Relaxed structures: P63mc AlN(0001)A on P63mc ZnO(0001)B

4 cells of AlN(0001)A on 4 of ZnO(0001)B, with [2-1-10] along [11-20]; the film is strained by +4.2% and +4.2% in the plane and −2.9% along its normal. The learned potential PET-MAD placed the film on the substrate, for up to three pairs of terminations. DFT then relaxed up to 6 Å on each side of the interface, with the rest of the substrate held and the rest of the film rigid, and the same atoms of each slab alone.

The interface (36 Al, 36 N, 36 O and 36 Zn atoms), relaxed in r2SCAN+rVV10:
144
Lattice="6.4641 0 0 3.232 5.5981 0 0 0 57.6" pbc="T T F"
O 6.467 0.006 6.709
Zn 1.461 0.849 7.736
Zn 5.008 0.848 7.734
Zn 3.236 3.92 7.733
O 3.234 1.876 8.168
Zn 6.466 3.741 8.371
O 6.464 1.903 8.628
O 4.874 4.66 8.633
O 8.056 4.659 8.631
Zn 3.234 1.869 10.247
Zn 6.466 1.839 10.578
Zn 4.822 4.685 10.582
Zn 8.108 4.684 10.58
O 1.668 0.968 11.113
O 4.8 0.967 11.112
O 3.234 3.676 11.113
O 6.465 3.735 11.149
Zn 1.616 0.933 13.093
Zn 4.848 0.933 13.093
Zn 3.232 3.732 13.093
Zn 6.464 3.732 13.093
O 3.232 1.866 13.718
O 6.464 1.866 13.718
O 4.848 4.665 13.718
O 8.08 4.665 13.718
Zn 3.232 1.866 15.694
Zn 6.464 1.866 15.694
Zn 4.848 4.665 15.694
Zn 8.08 4.665 15.694
O 1.616 0.933 16.319
O 4.848 0.933 16.319
O 3.232 3.732 16.319
O 6.464 3.732 16.319
Zn 1.616 0.933 18.294
Zn 4.848 0.933 18.294
Zn 3.232 3.732 18.294
Zn 6.464 3.732 18.294
O 3.232 1.866 18.92
O 6.464 1.866 18.92
O 4.848 4.665 18.92
O 8.08 4.665 18.92
Zn 3.232 1.866 20.895
Zn 6.464 1.866 20.895
Zn 4.848 4.665 20.895
Zn 8.08 4.665 20.895
O 1.616 0.933 21.521
O 4.848 0.933 21.521
O 3.232 3.732 21.521
O 6.464 3.732 21.521
Zn 1.616 0.933 23.496
Zn 4.848 0.933 23.496
Zn 3.232 3.732 23.496
Zn 6.464 3.732 23.496
O 3.232 1.866 24.122
O 6.464 1.866 24.122
O 4.848 4.665 24.122
O 8.08 4.665 24.122
Zn 3.229 1.858 26.09
Zn 6.466 1.858 26.09
Zn 4.848 4.661 26.09
Zn 8.079 4.658 26.105
O 1.615 0.926 26.75
O 4.847 0.94 26.7
O 3.244 3.718 26.699
O 6.451 3.718 26.699
Zn 1.614 0.92 28.707
Zn 4.847 0.854 28.672
Zn 3.174 3.753 28.673
Zn 6.521 3.753 28.673
N 8.079 4.652 29.329
O 3.243 1.86 29.367
O 6.451 1.86 29.367
O 4.847 4.638 29.367
Al 3.24 1.857 31.186
Al 6.453 1.857 31.186
Al 4.846 4.64 31.186
Al 8.078 4.65 31.166
N 1.614 0.919 31.681
N 4.846 0.929 31.709
N 3.239 3.712 31.709
N 6.453 3.712 31.709
Al 1.614 0.918 33.597
Al 4.846 0.919 33.605
Al 3.231 3.716 33.605
Al 6.462 3.717 33.605
N 3.227 1.849 34.13
N 6.465 1.849 34.13
N 8.079 4.65 34.131
N 4.846 4.653 34.13
Al 3.231 1.851 36.032
Al 6.463 1.851 36.032
Al 4.847 4.65 36.032
Al 8.079 4.65 36.032
N 1.615 0.918 36.541
N 4.847 0.918 36.541
N 3.231 3.717 36.541
N 6.463 3.717 36.541
Al 1.614 0.919 38.447
Al 4.846 0.919 38.447
Al 3.23 3.718 38.447
Al 6.462 3.718 38.447
N 3.23 1.852 38.955
N 6.462 1.852 38.955
N 4.846 4.651 38.955
N 8.078 4.651 38.955
Al 3.231 1.851 40.861
Al 6.463 1.851 40.861
Al 4.847 4.65 40.861
Al 8.079 4.65 40.861
N 1.615 0.918 41.37
N 4.847 0.918 41.37
N 3.231 3.717 41.37
N 6.463 3.717 41.37
Al 1.614 0.919 43.276
Al 4.846 0.919 43.276
Al 3.23 3.718 43.276
Al 6.462 3.718 43.276
N 3.23 1.852 43.784
N 6.462 1.852 43.784
N 4.846 4.651 43.784
N 8.078 4.651 43.784
Al 3.231 1.851 45.691
Al 6.463 1.851 45.691
Al 4.847 4.65 45.691
Al 8.079 4.65 45.691
N 1.615 0.918 46.199
N 4.847 0.918 46.199
N 3.231 3.717 46.199
N 6.463 3.717 46.199
Al 1.613 0.878 48.103
Al 4.845 0.916 48.067
Al 3.264 3.736 48.103
Al 6.427 3.736 48.103
N 3.263 1.831 48.612
N 6.428 1.831 48.61
N 4.846 4.649 48.575
N 8.078 4.686 48.612
Al 2.978 1.995 50.451
Al 6.709 1.992 50.451
Al 8.076 4.36 50.453
Al 4.846 4.65 50.525
N 1.613 0.895 50.905
N 3.249 3.728 50.906
N 6.442 3.725 50.906

The strained slab of P63mc AlN(0001)A alone (36 Al and 36 N atoms), relaxed in r2SCAN+rVV10:
72
Lattice="6.4641 0 0 3.232 5.5981 0 0 0 34.56" pbc="T T F"
N 3.23 5.58 6.817
Al 6.463 1.607 7.856
Al 4.638 4.767 7.855
Al 8.287 4.767 7.855
N 6.463 3.713 8.215
N 1.657 0.938 8.622
N 4.805 0.938 8.622
Al 3.231 1.847 8.584
N 3.231 3.665 8.622
Al 6.463 3.713 10.24
Al 1.577 0.892 10.491
Al 4.886 0.892 10.491
Al 3.231 3.758 10.491
N 3.231 1.847 10.935
N 6.463 1.869 10.955
N 4.866 4.636 10.955
N 8.06 4.636 10.955
Al 3.231 1.848 12.854
Al 6.463 1.848 12.854
Al 4.847 4.647 12.854
Al 8.079 4.647 12.854
N 1.616 0.915 13.363
N 4.848 0.915 13.363
N 3.232 3.714 13.363
N 6.464 3.714 13.363
Al 1.615 0.916 15.269
Al 4.847 0.916 15.269
Al 3.231 3.715 15.269
Al 6.463 3.715 15.269
N 3.231 1.849 15.777
N 6.463 1.849 15.777
N 4.847 4.648 15.777
N 8.079 4.648 15.777
Al 3.231 1.848 17.683
Al 6.463 1.848 17.683
Al 4.847 4.647 17.683
Al 8.079 4.647 17.683
N 1.616 0.915 18.192
N 4.848 0.915 18.192
N 3.232 3.714 18.192
N 6.464 3.714 18.192
Al 1.615 0.916 20.098
Al 4.847 0.916 20.098
Al 3.231 3.715 20.098
Al 6.463 3.715 20.098
N 3.231 1.849 20.606
N 6.463 1.849 20.606
N 4.847 4.648 20.606
N 8.079 4.648 20.606
Al 3.231 1.848 22.513
Al 6.463 1.848 22.513
Al 4.847 4.647 22.513
Al 8.079 4.647 22.513
N 1.616 0.915 23.021
N 4.848 0.915 23.021
N 3.232 3.714 23.021
N 6.464 3.714 23.021
Al 1.614 0.875 24.925
Al 4.846 0.913 24.889
Al 3.265 3.733 24.925
Al 6.428 3.732 24.925
N 3.264 1.828 25.434
N 6.429 1.827 25.432
N 4.847 4.646 25.397
N 8.079 4.682 25.434
Al 2.979 1.992 27.273
Al 6.71 1.989 27.273
Al 8.077 4.356 27.275
Al 4.847 4.647 27.348
N 1.613 0.892 27.727
N 3.25 3.724 27.728
N 6.442 3.722 27.728

The interface (36 Al, 36 N, 36 O and 36 Zn atoms), relaxed in r2SCAN+rVV10:
144
Lattice="6.4641 0 0 3.232 5.5981 0 0 0 57.6" pbc="T T F"
Zn 3.262 1.895 6.517
Zn 6.437 1.898 6.522
Zn 4.85 4.635 6.522
O 1.617 0.942 6.776
O 4.85 0.963 6.789
O 3.241 3.739 6.789
O 6.46 3.741 6.793
Zn 4.848 0.887 8.723
Zn 3.189 3.76 8.727
Zn 6.507 3.761 8.73
Zn 1.617 0.937 8.861
O 3.239 1.874 9.403
O 6.459 1.873 9.403
O 4.848 4.663 9.404
O 8.081 4.67 9.442
Zn 3.232 1.866 11.378
Zn 6.464 1.866 11.378
Zn 4.848 4.665 11.378
Zn 8.08 4.665 11.378
O 1.616 0.933 12.004
O 4.848 0.933 12.004
O 3.232 3.732 12.004
O 6.464 3.732 12.004
Zn 1.616 0.933 13.979
Zn 4.848 0.933 13.979
Zn 3.232 3.732 13.979
Zn 6.464 3.732 13.979
O 3.232 1.866 14.605
O 6.464 1.866 14.605
O 4.848 4.665 14.605
O 8.08 4.665 14.605
Zn 3.232 1.866 16.58
Zn 6.464 1.866 16.58
Zn 4.848 4.665 16.58
Zn 8.08 4.665 16.58
O 1.616 0.933 17.205
O 4.848 0.933 17.205
O 3.232 3.732 17.205
O 6.464 3.732 17.205
Zn 1.616 0.933 19.181
Zn 4.848 0.933 19.181
Zn 3.232 3.732 19.181
Zn 6.464 3.732 19.181
O 3.232 1.866 19.806
O 6.464 1.866 19.806
O 4.848 4.665 19.806
O 8.08 4.665 19.806
Zn 3.232 1.866 21.782
Zn 6.464 1.866 21.782
Zn 4.848 4.665 21.782
Zn 8.08 4.665 21.782
O 1.616 0.933 22.407
O 4.848 0.933 22.407
O 3.232 3.732 22.407
O 6.464 3.732 22.407
Zn 1.615 0.93 24.372
Zn 4.849 0.93 24.372
Zn 3.232 3.728 24.395
Zn 6.464 3.728 24.372
O 3.232 1.85 24.996
O 6.464 1.862 25.02
O 4.859 4.668 24.996
O 8.07 4.668 24.996
Zn 3.232 1.86 26.97
Zn 6.464 1.859 26.977
Zn 4.848 4.658 26.969
Zn 8.081 4.658 26.97
O 3.232 3.725 27.45
O 1.614 0.928 27.637
O 4.851 0.928 27.636
O 6.464 3.722 27.637
Al 1.625 0.919 29.482
Al 4.841 0.921 29.481
Zn 3.234 3.726 29.506
Al 6.463 3.735 29.482
N 6.465 1.859 29.948
N 3.231 1.767 29.973
N 4.926 4.703 29.973
N 8 4.703 29.973
Al 3.232 1.853 31.865
Al 6.464 1.858 31.877
Al 4.852 4.659 31.863
Al 8.075 4.659 31.865
N 1.61 0.928 32.396
N 4.853 0.928 32.396
N 3.232 3.724 32.387
N 6.464 3.717 32.396
Al 1.615 0.925 34.298
Al 4.849 0.925 34.298
Al 3.232 3.724 34.292
Al 6.464 3.723 34.298
N 3.232 1.858 34.817
N 6.464 1.858 34.817
N 4.848 4.657 34.817
N 8.08 4.657 34.817
Al 3.231 1.857 36.723
Al 6.463 1.857 36.723
Al 4.847 4.656 36.723
Al 8.079 4.656 36.723
N 1.615 0.924 37.231
N 4.847 0.924 37.231
N 3.231 3.723 37.231
N 6.463 3.723 37.231
Al 1.616 0.925 39.138
Al 4.848 0.925 39.138
Al 3.232 3.724 39.138
Al 6.464 3.724 39.138
N 3.232 1.858 39.646
N 6.464 1.858 39.646
N 4.848 4.657 39.646
N 8.08 4.657 39.646
Al 3.231 1.857 41.553
Al 6.463 1.857 41.553
Al 4.847 4.656 41.553
Al 8.079 4.656 41.553
N 1.615 0.924 42.061
N 4.847 0.924 42.061
N 3.231 3.723 42.061
N 6.463 3.723 42.061
Al 1.616 0.925 43.967
Al 4.848 0.925 43.967
Al 3.232 3.724 43.967
Al 6.464 3.724 43.967
N 3.232 1.858 44.476
N 6.464 1.858 44.476
N 4.848 4.657 44.476
N 8.08 4.657 44.476
Al 3.223 1.855 46.416
Al 6.471 1.855 46.416
Al 4.847 4.667 46.417
Al 8.079 4.658 46.355
N 1.615 0.926 46.804
N 4.847 0.903 46.822
N 3.21 3.737 46.826
N 6.484 3.737 46.826
Al 4.845 0.997 48.743
Al 6.404 3.692 48.749
Al 1.613 0.925 48.783
Al 3.288 3.691 48.75
N 3.225 1.857 49.066
N 6.464 1.858 49.065
N 4.845 4.662 49.065
N 8.079 4.662 49.277
Al 8.081 4.707 51.098

The strained slab of P63mc AlN(0001)A alone (36 Al and 36 N atoms), relaxed in r2SCAN+rVV10:
72
Lattice="6.4641 0 0 3.232 5.5981 0 0 0 34.56" pbc="T T F"
Al 1.642 0.906 6.669
Al 4.824 0.908 6.668
Al 6.463 3.751 6.669
N 3.232 1.738 6.819
N 6.465 1.855 6.802
N 4.948 4.711 6.82
N 7.979 4.712 6.82
Al 3.232 1.91 8.673
Al 4.8 4.626 8.672
Al 8.128 4.626 8.673
Al 6.465 1.855 8.795
N 1.607 0.928 9.191
N 4.858 0.927 9.192
N 6.465 3.71 9.191
N 3.232 3.721 9.256
Al 1.623 0.918 11.117
Al 4.843 0.918 11.117
Al 3.233 3.721 11.135
Al 6.465 3.728 11.117
N 3.233 1.855 11.62
N 6.465 1.855 11.62
N 4.849 4.654 11.62
N 8.081 4.654 11.62
Al 3.232 1.854 13.526
Al 6.464 1.854 13.526
Al 4.848 4.653 13.526
Al 8.08 4.653 13.526
N 1.616 0.921 14.034
N 4.848 0.921 14.034
N 3.232 3.72 14.034
N 6.464 3.72 14.034
Al 1.616 0.922 15.941
Al 4.848 0.922 15.941
Al 3.233 3.721 15.941
Al 6.465 3.721 15.941
N 3.233 1.855 16.45
N 6.465 1.855 16.45
N 4.849 4.654 16.45
N 8.081 4.654 16.45
Al 3.232 1.854 18.356
Al 6.464 1.854 18.356
Al 4.848 4.653 18.356
Al 8.08 4.653 18.356
N 1.616 0.921 18.864
N 4.848 0.921 18.864
N 3.232 3.72 18.864
N 6.464 3.72 18.864
Al 1.616 0.922 20.77
Al 4.848 0.922 20.77
Al 3.233 3.721 20.77
Al 6.465 3.721 20.77
N 3.233 1.855 21.279
N 6.465 1.855 21.279
N 4.849 4.654 21.279
N 8.081 4.654 21.279
Al 3.224 1.852 23.219
Al 6.472 1.852 23.219
Al 4.847 4.664 23.221
Al 8.08 4.656 23.159
N 1.616 0.923 23.607
N 4.848 0.9 23.625
N 3.211 3.734 23.629
N 6.485 3.734 23.629
Al 4.846 0.994 25.546
Al 1.613 0.923 25.587
Al 3.289 3.688 25.553
Al 6.405 3.689 25.553
N 3.226 1.854 25.869
N 6.465 1.855 25.868
N 4.846 4.659 25.868
N 8.08 4.659 26.08
Al 8.082 4.704 27.901
